Relaxed point defects in CdGa2Te4 (I-4)

Each is one defect in a periodic cell, named by the atoms that it adds and removes. Nearby atoms may have rearranged, and its site needn't be the most stable one. Unless it was free, the lattice is the bulk crystal's, which may come from another functional.

Ga in place of one Te atom (Cd8Ga17Te31, charge +3), loosely relaxed in r2SCAN:
56
Lattice="-12.4553 0 0 0 -12.4553 0 -6.2276 -6.2276 11.8463" pbc="T T T"
Ga -3.249 -9.429 0.038
Cd -6.216 -6.217 0.034
Ga -3.145 -3.183 0.05
Ga -9.26 -3.138 0.085
Cd -6.153 -0.095 0.103
Ga -11.915 -9.835 0.443
Te -1.524 -7.897 1.482
Te -4.502 -10.933 1.739
Te -7.956 -7.852 1.692
Te -10.663 -4.656 1.719
Te -4.528 -4.687 1.689
Te -1.737 -1.656 1.713
Te -7.9 -1.602 1.696
Ga -6.224 -9.399 3.017
Ga -6.223 -3.152 3.015
Ga -12.403 -3.135 3.011
Ga -12.852 -9.038 3.552
Te -10.894 -13.805 4.247
Te -4.71 -13.885 4.323
Te -14.003 -11.139 4.342
Te -7.803 -11.075 4.283
Te -4.693 -7.65 4.272
Te -7.748 -4.858 4.334
Te -13.95 -4.829 4.322
Te -10.89 -7.637 4.366
Cd -9.3 -15.519 5.885
Ga -6.262 -12.491 5.922
Ga -6.186 -6.232 5.94
Cd -3.12 -3.13 5.931
Ga -12.365 -12.501 5.986
Cd -9.299 -9.408 5.994
Cd -3.152 -9.306 5.959
Ga -12.438 -6.159 6.003
Te -4.861 -10.909 7.537
Te -13.844 -14.009 7.562
Te -7.604 -14.021 7.604
Te -11.028 -10.951 7.615
Te -13.807 -7.784 7.571
Te -7.569 -7.785 7.571
Te -4.807 -4.71 7.596
Te -10.994 -4.645 7.578
Ga -15.489 -12.337 8.753
Ga -15.555 -6.256 8.829
Ga -9.347 -6.295 8.8
Ga -9.321 -12.507 8.902
Te -13.938 -17.124 10.224
Te -17.007 -14.143 10.182
Te -14.015 -10.752 10.246
Te -7.833 -10.749 10.219
Te -16.966 -7.99 10.231
Te -10.826 -7.94 10.237
Te -7.807 -16.989 10.305
Te -10.882 -14.179 10.254
Ga -15.122 -15.32 11.529
Cd -6.489 -6.695 11.579
Cd -18.513 -12.242 11.765

Ga in place of one Te atom (Cd8Ga17Te31, charge -3), loosely relaxed in r2SCAN:
56
Lattice="-12.4553 0 0 0 -12.4553 0 -6.2276 -6.2276 11.8463" pbc="T T T"
Ga -3.058 -9.309 0.026
Ga -3.107 -3.141 0.047
Cd -12.117 -12.26 0.31
Ga -9.516 -9.603 0.266
Te -7.92 -7.745 1.535
Te -4.576 -10.827 1.609
Te -10.77 -4.618 1.6
Te -1.683 -1.584 1.58
Te -7.957 -1.55 1.605
Te -1.632 -7.882 1.685
Te -4.483 -4.687 1.685
Ga -10.373 -11.208 1.942
Ga -12.138 -9.618 2.744
Ga -6.354 -9.305 2.883
Ga -12.486 -3.102 2.94
Ga -6.239 -3.105 2.919
Te -7.996 -11.047 4.104
Te -10.974 -13.874 4.334
Te -4.794 -13.815 4.275
Te -13.999 -11.023 4.306
Te -4.782 -7.709 4.324
Te -10.994 -7.551 4.293
Te -7.774 -4.787 4.294
Te -13.982 -4.769 4.354
Cd -9.401 -9.253 5.827
Cd -3.161 -15.468 5.9
Ga -12.541 -12.435 5.922
Ga -6.342 -12.29 5.87
Cd -15.571 -9.373 5.939
Ga -6.256 -6.218 5.921
Cd -9.348 -15.552 5.961
Ga -12.42 -6.185 5.961
Te -7.599 -13.979 7.548
Te -11.01 -10.945 7.506
Te -7.66 -7.763 7.547
Te -13.871 -7.735 7.535
Te -4.807 -4.703 7.524
Te -13.883 -13.964 7.593
Te -4.809 -10.927 7.582
Te -11.024 -4.677 7.628
Ga -9.319 -12.474 8.852
Ga -15.552 -6.223 8.904
Ga -9.317 -6.215 8.943
Ga -15.574 -12.411 8.97
Te -14.078 -16.94 10.181
Te -10.829 -14.146 10.221
Te -7.832 -10.767 10.23
Te -13.985 -10.673 10.243
Te -17.136 -7.897 10.191
Te -7.766 -17.052 10.33
Te -16.989 -14.149 10.313
Te -10.856 -7.942 10.257
Cd -12.497 -18.627 11.773
Cd -6.246 -12.53 11.834
Cd -12.41 -12.428 11.831
Ga -15.605 -9.293 11.804

Ga in place of one Te atom (Cd8Ga17Te31, charge +2, atomic moments summing to 0.6 μB), relaxed in r2SCAN:
56
Lattice="-12.4553 0 0 0 -12.4553 0 -6.2276 -6.2276 11.8463" pbc="T T T"
Ga -3.145 -3.164 0.013
Cd -6.166 -0.071 0.047
Ga -3.148 -9.364 0.051
Ga -9.298 -3.157 0.073
Ga -10.897 -9.982 1.465
Te -7.94 -7.838 1.618
Te -1.659 -7.826 1.611
Te -4.505 -10.906 1.684
Te -10.726 -4.678 1.678
Te -4.526 -4.681 1.658
Te -7.909 -1.603 1.661
Te -1.753 -1.631 1.681
Ga -6.218 -9.36 2.974
Ga -12.434 -3.134 2.976
Ga -6.221 -3.143 2.99
Ga -12.64 -9.301 3.217
Te -10.944 -13.804 4.24
Te -4.727 -13.874 4.318
Te -7.795 -11.02 4.279
Te -4.706 -7.622 4.27
Te -13.98 -4.813 4.303
Te -7.751 -4.838 4.315
Te -14.049 -11.126 4.365
Te -10.959 -7.655 4.355
Cd -3.119 -15.564 5.934
Cd -9.331 -15.512 5.857
Ga -6.269 -12.46 5.919
Cd -3.162 -9.315 5.924
Ga -6.218 -6.236 5.938
Ga -12.433 -12.483 5.972
Cd -9.337 -9.358 5.979
Ga -12.49 -6.189 5.973
Te -4.866 -10.906 7.544
Te -11.006 -4.679 7.537
Te -13.861 -14.004 7.582
Te -7.637 -14.001 7.559
Te -11.052 -10.941 7.589
Te -13.838 -7.802 7.55
Te -7.607 -7.769 7.58
Te -4.812 -4.71 7.566
Ga -15.555 -12.398 8.824
Ga -15.532 -6.232 8.821
Ga -9.333 -12.475 8.889
Ga -9.316 -6.226 8.877
Te -13.912 -17.069 10.153
Te -7.796 -16.935 10.239
Te -10.855 -14.174 10.243
Te -17.054 -14.144 10.166
Te -7.818 -10.766 10.235
Te -14.044 -10.737 10.218
Te -16.971 -7.941 10.241
Te -10.832 -7.937 10.211
Cd -6.569 -6.631 11.506
Ga -15.334 -15.508 11.62
Cd -18.625 -12.424 11.821
Cd -12.439 -12.426 11.816

Ga in place of one Cd atom (Cd7Ga17Te32, charge -1), relaxed in r2SCAN:
56
Lattice="-12.4553 0 0 0 -12.4553 0 -6.2276 -6.2276 11.8463" pbc="T T T"
Ga -9.362 -9.287 0.017
Ga -3.205 -3.134 0.044
Ga -12.32 -0.351 0.233
Te -4.515 -10.861 1.616
Te -10.763 -10.768 1.623
Te -7.929 -7.792 1.633
Te -1.714 -7.781 1.606
Te -4.576 -4.707 1.636
Te -10.803 -4.556 1.574
Te -7.943 -1.579 1.582
Te -1.975 -1.64 1.79
Ga -6.245 -9.357 2.94
Ga -12.448 -9.279 2.943
Ga -12.56 -3.1 2.943
Ga -6.247 -3.121 2.922
Te -4.704 -13.876 4.249
Te -10.992 -13.856 4.26
Te -7.727 -11.064 4.298
Te -13.978 -10.978 4.29
Te -10.896 -7.62 4.273
Te -4.743 -7.634 4.291
Te -13.929 -4.856 4.345
Te -7.78 -4.774 4.307
Cd -9.362 -15.505 5.92
Ga -12.474 -12.431 5.906
Cd -9.327 -9.354 5.874
Cd -15.555 -9.276 5.935
Ga -6.248 -6.204 5.92
Cd -3.11 -3.119 5.864
Ga -6.176 -12.473 5.951
Ga -12.347 -6.219 5.968
Te -13.888 -13.963 7.524
Te -11.045 -10.918 7.528
Te -7.641 -7.755 7.533
Te -13.808 -7.728 7.549
Te -4.816 -4.672 7.523
Te -7.647 -13.983 7.584
Te -4.812 -10.869 7.561
Te -10.972 -4.673 7.612
Ga -15.544 -6.207 8.82
Ga -15.562 -12.407 8.871
Ga -9.352 -12.45 8.869
Ga -9.278 -6.217 8.95
Te -17.023 -8.002 9.994
Te -14.088 -16.948 10.221
Te -10.812 -14.196 10.201
Te -17.087 -14.107 10.204
Te -13.998 -10.791 10.236
Te -7.878 -10.711 10.229
Te -10.884 -7.921 10.212
Te -7.692 -17.158 10.399
Cd -12.463 -18.65 11.819
Ga -9.265 -15.615 11.825
Cd -12.431 -12.545 11.835
Cd -6.245 -12.419 11.81
Ga -15.568 -9.314 11.754

Ga in place of one Cd atom (Cd15Ga33Te64, charge +1), relaxed in r2SCAN:
112
Lattice="0 -12.4553 -11.8463 -12.4553 0 -11.8463 12.4553 0 -11.8463" pbc="T T T"
Te -1.541 -11.069 -31.221
Cd 3.119 -9.343 -29.603
Te -4.83 -10.926 -27.968
Te 1.404 -10.917 -27.969
Te -1.408 -7.762 -27.988
Ga 3.115 -12.453 -26.654
Ga 3.109 -6.23 -26.653
Te -7.815 -10.755 -25.332
Te -1.596 -10.753 -25.32
Te 4.634 -10.746 -25.325
Te -4.634 -7.928 -25.315
Te 1.599 -7.932 -25.314
Te -1.577 -4.53 -25.338
Cd 6.216 -12.448 -23.706
Ga -3.111 -9.339 -23.688
Ga 3.118 -9.344 -23.682
Cd -0.007 -6.24 -23.701
Ga 9.353 -9.353 -23.632
Ga 3.106 -3.101 -23.63
Te -10.864 -10.941 -22.156
Te -1.596 -1.509 -22.155
Te -4.53 -10.866 -22.072
Te 1.701 -10.865 -22.064
Te -7.975 -7.848 -22.065
Te -1.711 -7.811 -22.057
Te 4.529 -7.81 -22.066
Te 1.699 -4.651 -22.053
Te -4.486 -4.601 -22.068
Te 7.923 -10.882 -22.046
Ga 12.399 -9.36 -20.711
Ga -6.231 -9.345 -20.742
Ga -0.002 -9.339 -20.737
Ga 6.222 -9.338 -20.721
Ga 0.053 -3.093 -20.712
Ga 6.234 -3.114 -20.722
Te -1.527 -11.05 -19.415
Te 4.7 -11.05 -19.398
Te -7.736 -11.036 -19.381
Te -10.94 -7.678 -19.412
Te -4.718 -7.626 -19.416
Te 1.517 -7.628 -19.41
Te 7.748 -7.638 -19.393
Te -7.738 -4.829 -19.418
Te -1.513 -4.779 -19.414
Te 4.712 -4.816 -19.396
Te -4.717 -1.418 -19.379
Te 1.541 -1.389 -19.373
Ga 0.001 -12.454 -17.79
Ga 6.216 -12.443 -17.752
Cd -3.115 -9.333 -17.809
Cd 3.117 -9.324 -17.794
Cd 9.325 -9.339 -17.765
Ga -6.229 -6.228 -17.765
Ga 0.01 -6.215 -17.774
Ga 6.229 -6.226 -17.763
Ga 12.446 -6.239 -17.775
Cd -3.121 -3.113 -17.757
Cd 3.131 -3.116 -17.766
Ga 6.239 -0.009 -17.751
Ga 0 0 -17.738
Te 1.386 -10.903 -16.161
Te -1.426 -7.743 -16.159
Te -11.036 -4.707 -16.155
Te -4.78 -10.925 -16.125
Te -7.629 -7.75 -16.128
Te 4.814 -7.752 -16.143
Te -4.831 -4.703 -16.126
Te 1.404 -4.687 -16.139
Te 7.639 -4.699 -16.138
Te -7.678 -1.525 -16.128
Te -1.41 -1.534 -16.128
Te 4.826 -1.526 -16.126
Ga 3.09 -12.405 -14.833
Ga -3.111 -6.223 -14.806
Ga 3.116 -6.219 -14.82
Ga 9.338 -6.234 -14.818
Ga -3.116 -0.001 -14.807
Te -4.592 -7.97 -13.472
Te 1.581 -7.925 -13.494
Te -7.861 -4.488 -13.469
Te -1.597 -4.526 -13.465
Te 4.636 -4.528 -13.467
Te -4.633 -1.711 -13.481
Te 1.6 -1.704 -13.476
Te 7.815 -1.7 -13.487
Te -1.516 -10.857 -13.377
Te -10.935 -1.6 -13.379
Ga 3.098 -9.352 -11.893
Cd -6.227 -6.228 -11.866
Cd 0.008 -6.216 -11.854
Ga 9.357 -3.102 -11.894
Cd -6.217 -0.007 -11.861
Cd 0.001 0 -11.858
Cd 6.228 -6.227 -11.845
Ga -3.116 -3.108 -11.837
Ga 3.113 -3.115 -11.841
Te -1.705 -7.798 -10.203
Te -4.532 -4.641 -10.225
Te 1.707 -4.64 -10.213
Te -7.927 -1.567 -10.195
Te -1.703 -1.585 -10.215
Te 4.524 -1.584 -10.22
Ga 0.001 -3.113 -8.889
Ga 6.229 -3.106 -8.894
Te -1.518 -4.827 -7.564
Te 1.529 -1.405 -7.566
Te -4.698 -1.406 -7.548
Cd 3.114 -3.122 -5.961
Cd -3.116 -3.129 -5.945
Te -1.389 -1.546 -4.317
Ga -3.092 -0.047 -2.986
Ga 0.002 -0.001 -0.006

One Cd vacancy (Cd15Ga32Te64, charge -2), relaxed in r2SCAN:
111
Lattice="0 -12.4553 -11.8463 -12.4553 0 -11.8463 12.4553 0 -11.8463" pbc="T T T"
Te -1.488 -11.024 -31.285
Ga -0.002 -12.453 -29.653
Te -4.806 -10.925 -28.001
Te 1.408 -10.929 -28.007
Te -1.42 -7.749 -27.996
Ga 3.11 -12.451 -26.671
Ga -3.114 -6.224 -26.648
Te -1.6 -10.754 -25.32
Te 4.628 -10.762 -25.315
Te -7.828 -10.736 -25.322
Te -4.636 -7.935 -25.318
Te 1.591 -7.929 -25.329
Te -1.635 -4.525 -25.299
Cd -6.263 -12.444 -23.707
Ga -3.121 -9.345 -23.68
Ga 3.111 -9.333 -23.695
Cd -6.229 -6.23 -23.683
Cd 0.009 -6.197 -23.709
Ga -9.363 -9.403 -23.62
Ga -3.093 -3.054 -23.621
Te -10.916 -10.922 -22.249
Te -1.546 -1.532 -22.247
Te -4.529 -10.877 -22.059
Te 1.699 -10.864 -22.066
Te 7.938 -10.842 -22.089
Te -7.929 -7.812 -22.053
Te -1.697 -7.816 -22.071
Te 4.522 -7.806 -22.072
Te -4.529 -4.642 -22.055
Te 1.708 -4.636 -22.072
Ga 6.235 -9.346 -20.758
Ga -0.076 -3.1 -20.822
Ga -6.238 -9.343 -20.733
Ga -0.006 -9.343 -20.724
Ga -6.218 -3.112 -20.732
Te -7.763 -11.057 -19.42
Te -1.513 -11.048 -19.379
Te 4.725 -11.04 -19.393
Te -4.711 -7.655 -19.382
Te -10.937 -7.618 -19.395
Te 1.515 -7.648 -19.384
Te 7.744 -7.64 -19.402
Te -7.742 -4.801 -19.38
Te -1.52 -4.836 -19.398
Te 4.713 -4.813 -19.403
Te -4.688 -1.399 -19.421
Te 1.486 -1.427 -19.439
Ga -6.234 -12.437 -17.764
Cd 3.102 -9.372 -17.763
Cd 9.369 -9.357 -17.812
Cd -9.347 -9.339 -17.809
Ga -12.437 -6.213 -17.751
Ga -6.225 -6.228 -17.759
Ga -0.019 -6.239 -17.753
Ga 6.227 -6.227 -17.77
Cd -3.107 -3.119 -17.807
Cd 3.084 -3.098 -17.815
Ga -6.22 -0.019 -17.766
Cd -3.115 -9.354 -17.747
Cd -9.341 -3.106 -17.747
Te 1.416 -4.701 -16.15
Te -1.41 -1.524 -16.161
Te 4.802 -1.53 -16.157
Te -4.82 -10.936 -16.127
Te 1.425 -10.944 -16.111
Te -7.655 -7.752 -16.147
Te -1.398 -7.785 -16.109
Te 4.813 -7.752 -16.149
Te -11.062 -4.666 -16.104
Te -4.803 -4.7 -16.146
Te 7.637 -4.701 -16.147
Te -7.637 -1.518 -16.128
Ga -9.346 -6.211 -14.813
Ga -3.111 -6.241 -14.813
Ga 3.111 -6.229 -14.803
Ga -3.111 -0.003 -14.824
Ga -3.079 -12.39 -14.716
Ga -9.376 -0.062 -14.717
Te -4.616 -7.934 -13.473
Te 1.635 -7.929 -13.452
Te -7.839 -4.519 -13.473
Te -1.59 -4.525 -13.482
Te 4.635 -4.522 -13.471
Te -4.627 -1.693 -13.469
Te 1.601 -1.702 -13.472
Te 7.83 -1.717 -13.475
Te -1.505 -10.937 -13.279
Te -10.948 -1.511 -13.275
Ga -3.03 -9.38 -11.911
Cd -0.008 -6.259 -11.863
Cd -6.227 -6.227 -11.885
Ga -9.425 -3.073 -11.91
Cd 0 -0.001 -11.858
Cd 6.264 -0.011 -11.859
Ga -3.11 -3.12 -11.848
Ga 3.122 -3.111 -11.833
Te -1.711 -7.815 -10.226
Te -4.524 -4.646 -10.225
Te 1.695 -4.638 -10.224
Te -7.94 -1.608 -10.242
Te -1.701 -1.589 -10.217
Te 4.528 -1.578 -10.212
Ga 0.074 -9.351 -8.975
Ga -6.237 -3.105 -8.913
Ga 0.006 -3.11 -8.877
Te -1.515 -4.806 -7.538
Te -4.723 -1.416 -7.545
Te 1.517 -1.407 -7.533
Cd -3.102 -3.085 -5.915
Ga 0.002 0.001 -5.878
Te -1.427 -1.506 -4.266

Cd in place of one Ga atom (Cd17Ga31Te64, charge -1), relaxed in r2SCAN:
112
Lattice="0 -12.4553 -11.8463 -12.4553 0 -11.8463 12.4553 0 -11.8463" pbc="T T T"
Te -1.626 -11.168 -31.188
Ga 6.222 -12.451 -29.607
Cd -3.089 -9.388 -29.61
Te -4.826 -10.947 -27.959
Te 1.398 -10.931 -27.992
Te -1.402 -7.75 -27.993
Ga 3.097 -12.446 -26.664
Ga -3.103 -6.239 -26.664
Te -7.777 -10.754 -25.385
Te -1.607 -10.761 -25.316
Te 4.623 -10.755 -25.316
Te -4.626 -7.932 -25.315
Te 1.608 -7.919 -25.318
Te -1.601 -4.527 -25.314
Cd -6.25 -12.451 -23.704
Cd 6.233 -12.449 -23.696
Ga -9.327 -9.418 -23.718
Ga -3.116 -9.348 -23.678
Ga 3.114 -9.335 -23.682
Cd 0.005 -6.227 -23.701
Ga -3.113 -3.109 -23.683
Te -10.625 -10.984 -22.119
Te -4.534 -10.874 -22.058
Te 1.699 -10.867 -22.062
Te 7.94 -10.837 -22.091
Te -7.941 -7.843 -22.091
Te -1.704 -7.813 -22.06
Te 4.532 -7.81 -22.061
Te -4.532 -4.637 -22.063
Te 1.703 -4.635 -22.059
Te -1.687 -1.575 -22.085
Ga -6.239 -9.34 -20.732
Ga -0.002 -9.34 -20.731
Ga 6.24 -9.341 -20.732
Ga -6.231 -3.112 -20.72
Ga -0.001 -3.104 -20.731
Te -7.755 -11.026 -19.369
Te -1.515 -11.045 -19.394
Te 4.721 -11.046 -19.395
Te 7.757 -7.656 -19.369
Te -4.717 -7.636 -19.395
Te 1.514 -7.637 -19.392
Te -7.752 -4.825 -19.413
Te -1.522 -4.812 -19.396
Te 4.713 -4.815 -19.396
Te -4.704 -1.402 -19.412
Te 1.484 -1.401 -19.364
Te -10.827 -7.509 -19.337
Cd -9.365 -9.296 -17.763
Cd -3.114 -9.338 -17.78
Cd 3.115 -9.348 -17.781
Ga -6.237 -6.221 -17.763
Ga -0.007 -6.222 -17.76
Ga 6.232 -6.227 -17.765
Cd -9.346 -3.138 -17.778
Cd -3.108 -3.09 -17.779
Cd 3.108 -3.11 -17.788
Ga -6.216 -0.006 -17.76
Ga -12.383 -6.214 -17.73
Ga -0.075 -0.009 -17.73
Te -4.83 -4.673 -16.16
Te -7.626 -1.553 -16.157
Te -4.818 -10.925 -16.141
Te 1.419 -10.936 -16.139
Te 4.815 -7.754 -16.145
Te -7.631 -7.731 -16.113
Te -1.421 -7.746 -16.139
Te -11.044 -4.651 -16.077
Te 1.412 -4.701 -16.138
Te 7.645 -4.703 -16.138
Te -1.412 -1.574 -16.074
Te 4.807 -1.522 -16.138
Ga -3.107 -12.437 -14.802
Ga -9.328 -6.194 -14.793
Ga -3.14 -6.211 -14.826
Ga 3.106 -6.242 -14.804
Ga -9.316 -0.014 -14.825
Ga -3.127 -0.027 -14.794
Te -1.604 -10.74 -13.462
Te -4.675 -7.927 -13.536
Te 1.606 -7.941 -13.463
Te -1.617 -4.512 -13.499
Te 4.627 -4.53 -13.473
Te -10.837 -1.713 -13.495
Te 1.596 -1.703 -13.47
Te 7.829 -1.696 -13.475
Te -7.8 -4.506 -13.446
Te -4.652 -1.719 -13.45
Cd 0.046 -12.432 -11.871
Ga -3.127 -9.265 -11.87
Cd -0.048 -6.252 -11.875
Cd -6.203 -6.233 -11.854
Cd -0.006 -0.003 -11.856
Cd 6.222 -6.235 -11.85
Ga -9.335 -3.098 -11.83
Ga -3.118 -3.128 -11.833
Ga 3.111 -3.116 -11.836
Te -1.835 -7.692 -10.273
Te -4.518 -4.651 -10.194
Te 1.683 -4.651 -10.243
Te -7.939 -1.568 -10.194
Te -1.705 -1.592 -10.214
Te 4.524 -1.584 -10.216
Cd 0 -9.335 -8.896
Ga -6.229 -3.109 -8.9
Ga 0.003 -3.119 -8.886
Te -1.483 -4.821 -7.521
Te -4.714 -1.409 -7.546
Te 1.524 -1.413 -7.548
Cd -3.108 -3.118 -5.941
Ga 0.006 -0.002 -5.915
Te -1.416 -1.521 -4.292
